Relaxed surfaces of Sn9Sb6OSe2 (Cm)

Miller indices refer to the conventional cell with roughly a = 8.1 Å, b = 12.4 Å, c = 10.5 Å, beta = 92.7°. A slab's termination, or an adsorbate's site, needn't be the most stable one. Unless it was free, the lattice is the bulk crystal's, which may come from another functional.

A (132) slab (4 O, 24 Sb, 8 Se and 36 Sn atoms), relaxed in r2SCAN with the first 36 atoms held:
72
Lattice="12.9811 0 0 1.2245 13.534 0 0 0 24.1761" pbc="T T F"
O 12.101 8.44 10.123
Sb 3.536 7.537 10.633
Sb 8.246 7.922 10.64
Sn 10.846 10.106 10.623
Sn 0.928 1.132 10.713
Sn 5.555 1.361 10.711
Sb 7.62 3.404 10.658
Sn 1.365 5.613 10.67
Sb 3.004 3.156 10.819
Sn 6.114 5.953 10.826
Sn 6.571 10.412 10.752
Sb 8.545 12.548 10.804
Sn 11.404 6.594 10.948
Sn 2.041 10.155 10.868
Se 12.845 11.925 10.854
Sb 4.122 12.143 10.864
Sn 9.768 1.359 11.017
Se 11.885 3.053 11.071
O 9.3 1.5 13.106
Sb 0.735 0.597 13.616
Sb 5.445 0.982 13.623
Sn 8.045 3.166 13.605
Sb 6.044 9.998 13.641
Sn 3.771 3.472 13.735
Sn 12.333 7.726 13.696
Sn 3.979 7.955 13.694
Sn 12.77 12.207 13.652
Se 10.045 4.985 13.837
Sb 1.321 5.203 13.847
Sb 5.744 5.608 13.787
Sb 1.428 9.749 13.801
Sn 4.538 12.547 13.809
Sn 12.222 3.215 13.851
Sn 9.828 13.188 13.931
Sn 8.192 7.953 13.999
Se 10.309 9.647 14.053
Sb 9.78 1.454 7.323
Sb 10.407 10.44 7.549
O 0.388 2.177 7.631
Sn 3.664 8.032 7.726
Sn 8.268 8.511 7.717
Sb 5.229 0.914 7.769
Sn 3.45 3.487 7.924
Sn 8.049 3.787 7.882
Sb 5.63 5.45 7.907
Sn 12.858 0.255 7.996
Se 1.311 5.355 7.956
Sn 12.515 8.298 8.044
Sb 5.69 10.111 8.021
Sn 4.193 12.656 7.962
Sn 9.083 12.986 8.004
Sn 12.091 3.631 8.122
Se 1.69 9.914 8.149
Sb 9.839 6.04 8.378
O 7.592 7.977 16.069
Se 7.802 2.614 16.426
Sn 1.286 1.127 16.457
Sn 9.911 5.236 16.516
Sn 9.822 0.8 16.61
Sn 5.636 0.939 16.613
Sb 3.487 3.01 16.569
Sn 6.723 6.135 16.624
Sb 12.05 7.24 16.564
Sb 3.752 7.601 16.597
Sn 6.585 9.766 16.639
Sn 10.86 9.891 16.648
Sn 2.204 10.121 16.56
Sb 4.176 12.224 16.722
Sn 1.677 5.47 16.764
Sb 11.78 2.878 16.884
Sb 12.881 11.842 16.985
Se 8.722 11.097 17.418

A (132) slab (4 O, 24 Sb, 8 Se and 36 Sn atoms), relaxed in r2SCAN with the first 18 atoms held:
72
Lattice="12.9811 0 0 1.2245 13.534 0 0 0 26.4461" pbc="T T F"
O 5.072 2.192 12.515
Sb 9.488 1.289 13.026
Sb 1.217 1.674 13.033
Sn 3.817 3.858 13.015
Sn 12.524 4.165 13.145
Sn 8.105 8.418 13.106
Sn 12.732 8.647 13.103
Sb 1.816 10.69 13.051
Sn 8.542 12.899 13.062
Se 5.817 5.677 13.247
Sb 1.516 6.3 13.197
Sb 10.181 10.442 13.211
Sn 13.291 13.239 13.219
Sn 4.375 0.346 13.341
Sn 7.994 3.907 13.261
Sb 10.074 5.895 13.257
Sn 3.963 8.645 13.409
Se 6.081 10.34 13.463
Sn 11.35 7.601 7.588
Se 10.191 9.989 7.911
Sn 8.119 8.252 8.427
Sb 3.326 4.034 9.723
Sb 12.823 8.11 10.011
Sb 4.252 8.45 9.952
Sn 9.631 1.794 10.108
Sn 1.263 2.052 10.108
O 7.541 9.28 10.088
Sn 2.281 10.948 10.224
Sn 10.431 6.354 10.289
Se 8.46 12.586 10.275
Sb 12.925 12.861 10.252
Sn 5.502 2.1 10.444
Sb 11.77 3.76 10.351
Sn 2.221 6.545 10.445
Sn 10.666 11.042 10.379
Se 7.666 3.744 10.532
Sn 6.291 10.803 10.643
Sb 4.183 13.119 10.722
Sn 6.636 6.976 10.924
O 3.412 8.697 15.545
Sb 7.785 7.85 15.996
Sn 2.231 10.387 15.998
Sn 9.849 1.799 16.102
Sb 11.924 3.851 16.064
Sn 2.557 6.822 16.105
Sb 12.573 8.347 16.075
Sb 8.424 12.329 16.119
Sb 7.249 3.504 16.163
Sb 12.806 12.938 16.234
Se 4.269 12.21 16.315
Sn 5.311 1.283 16.424
Sn 1.062 1.691 16.378
Se 3.305 3.213 16.35
Sn 10.434 6.422 16.364
Sn 6.304 10.357 16.519
Sn 10.925 10.719 16.468
Sn 5.594 5.944 16.588
O 0.531 1.788 18.464
Sn 8.361 8.624 18.848
Sn 8.024 4.07 18.884
Sn 8.881 12.924 18.885
Sn 12.46 0.061 19.047
Sb 9.637 1.502 18.994
Sn 12.559 3.659 19.01
Sn 3.556 3.525 19.103
Sn 4.326 12.218 19.082
Sb 9.945 6.199 19.236
Sb 5.607 9.502 19.208
Se 1.595 5.264 19.286
Sb 10.42 10.54 19.348
Sb 5.135 0.786 19.355
Sb 5.633 5.537 19.473

A (10-1) slab (4 O, 24 Sb, 8 Se and 36 Sn atoms), relaxed in r2SCAN with the first 19 atoms held:
72
Lattice="12.4314 0 0 0 12.9169 0 0 0 27.3338" pbc="T T F"
Sn 0 4.721 11.6
Sn 4.092 0.26 12.752
Sn 8.339 0.26 12.752
Sn 0 0.158 12.924
Sn 4.417 4.625 12.998
Sn 8.014 4.625 12.998
Sb 1.958 2.34 13.126
Sb 10.473 2.34 13.126
Sn 0 9.006 13.068
O 6.216 5.783 13.165
Sb 6.216 2.259 13.294
Sn 4.114 8.765 13.3
Sn 8.318 8.765 13.3
Sb 6.216 11.178 13.46
Se 1.922 7.02 13.551
Se 10.51 7.02 13.551
Sb 2.201 10.991 13.667
Sb 10.23 10.991 13.667
Sn 6.216 7.083 14.863
Sb 9.568 4.483 8.445
Sn 5.949 6.58 9.028
Sb 8.295 0.066 9.822
Sb 4.124 12.771 9.796
O 0.093 3.381 9.999
Sb 12.409 12.773 9.988
Sn 1.913 2.288 10.067
Sn 10.675 2.265 10.058
Se 7.554 4.533 10.083
Sb 12.312 8.707 10.108
Se 4.057 4.758 10.238
Sn 6.117 2.081 10.342
Sn 10.379 6.51 10.37
Sb 8.117 8.362 10.405
Sb 4.218 8.635 10.394
Sn 6.261 10.93 10.452
Sn 2.15 10.792 10.639
Sn 10.245 10.77 10.677
Sn 2.088 6.671 10.825
Sn 2.268 2.63 16.007
Sn 10.497 2.851 16.082
Sb 7.998 4.932 16.242
Sb 0.299 5.029 16.21
Sb 8.617 0.598 16.341
Sn 10.401 6.807 16.257
Sb 4.455 4.588 16.371
Sn 6.358 11.315 16.436
Sb 0.11 0.811 16.557
Sb 4.112 0.485 16.731
Sn 1.279 7.94 16.851
Sn 2.152 11.027 16.908
Sn 6.404 2.403 17.022
Se 4.464 9.416 17
O 11.6 8.259 17.139
Se 8.372 9.426 17.165
Sn 10.269 11.334 17.814
Sn 0.316 5.066 19.069
Sn 7.917 5.346 19.117
Sn 11.351 8.629 19.245
Sn 4.343 4.591 19.316
Sn 6.778 12.494 19.329
Sn 0.144 0.971 19.487
Sn 3.679 0.677 19.627
Sn 4.498 9.404 19.746
Se 1.74 11.744 19.738
Sb 1.588 7.528 19.752
Sb 6.632 2.885 19.873
Sn 8.068 9.311 19.937
O 6.331 10.493 19.877
Sb 10.388 6.044 20.326
Se 9.214 11.885 20.255
Sb 2.032 3.161 20.445
Sb 5.846 6.802 20.417

A (111) slab (2 O, 12 Sb, 4 Se and 18 Sn atoms), relaxed in r2SCAN with the first 13 atoms held:
36
Lattice="7.4068 0 0 2.762 12.6839 0 0 0 24.5385" pbc="T T F"
Sn 5.038 4.218 10.127
O 6.244 0.965 10.155
Sb 8.439 9.827 10.84
Sb 7.782 5.15 10.991
Sn 0 -0.001 11.667
Sn 1.611 2.659 11.818
Sn 2.256 7.378 11.821
Sb 4.914 8.341 12.718
Sb 4.088 3.797 12.966
Se 5.967 12.477 13.238
Sn 6.272 5.932 13.608
Sn 5.49 1.367 13.704
Sn 7.047 10.075 13.887
Sb 7.408 7.741 7.205
Sb 7.227 11.914 7.22
Se 6.204 3.682 7.736
Sn 9.186 9.862 8.049
Sn 6.852 1.096 8.147
Sn 1.161 5.24 8.138
Sb 4.654 11.035 8.673
Sb 3.743 6.65 9.324
Se 2.982 2.468 9.452
Sn 5.966 8.597 9.569
Sn 4.223 0.131 10.072
Se 2.44 11.004 14.437
Sb 8.693 7.187 14.712
Sb 0.837 2.857 15.326
Sn 2.837 4.862 15.363
Sn 4.025 8.94 15.477
Sn 2.305 0.407 15.839
O 6.13 9.648 15.79
Sb 5.408 5.726 16.399
Sb 5.139 1.109 16.531
Sn 7.099 8.263 17.018
Sn 2.598 11.622 16.986
Sn 6.638 3.367 17.717

A (021) slab (2 O, 12 Sb, 4 Se and 18 Sn atoms), relaxed in r2SCAN with the first 13 atoms held:
36
Lattice="8.0563 0 0 3.5438 12.1716 0 0 0 24.2157" pbc="T T F"
Sn 5.104 4.658 10.601
Sn 6.375 0.569 10.841
Sn 3.701 8.591 10.846
Se 2.928 5.983 11.532
Sb 9.32 9.907 11.627
Sb 3.868 1.745 11.732
Sn 7.776 7.234 12.484
Sn 5.969 11.499 12.573
Sn 1.076 3.32 12.853
Sb 7.985 0.604 13.331
Sb 5.35 8.549 13.38
Se 6.956 4.772 13.571
Sn 3.748 6.206 14.214
Sn 6.603 2.496 7.072
Sn 3.977 10.482 7.116
Sn 5.286 6.477 7.639
Sb 4.029 3.743 7.753
Sb 9.669 11.905 8.099
Se 3.211 8.105 8.196
Sn 7.974 9.67 8.968
Sn 2.382 1.936 9.298
Sb 5.534 11.146 9.5
O 5.992 6.337 9.603
Sn 8.161 6.313 9.642
Sb 7.859 3.108 9.702
Sn 4.063 3.01 14.583
Sn 9.851 10.649 14.714
O 1.976 2.979 14.794
Sb 9.364 7.562 14.962
Sb 7.262 11.855 15.302
Sn 0.909 1.485 15.927
Sn 7.508 5.556 16.048
Sn 5.611 9.593 16.081
Sb 5.183 6.922 17.003
Sb 3.371 10.999 17.132
Se 7.627 3.274 17.283
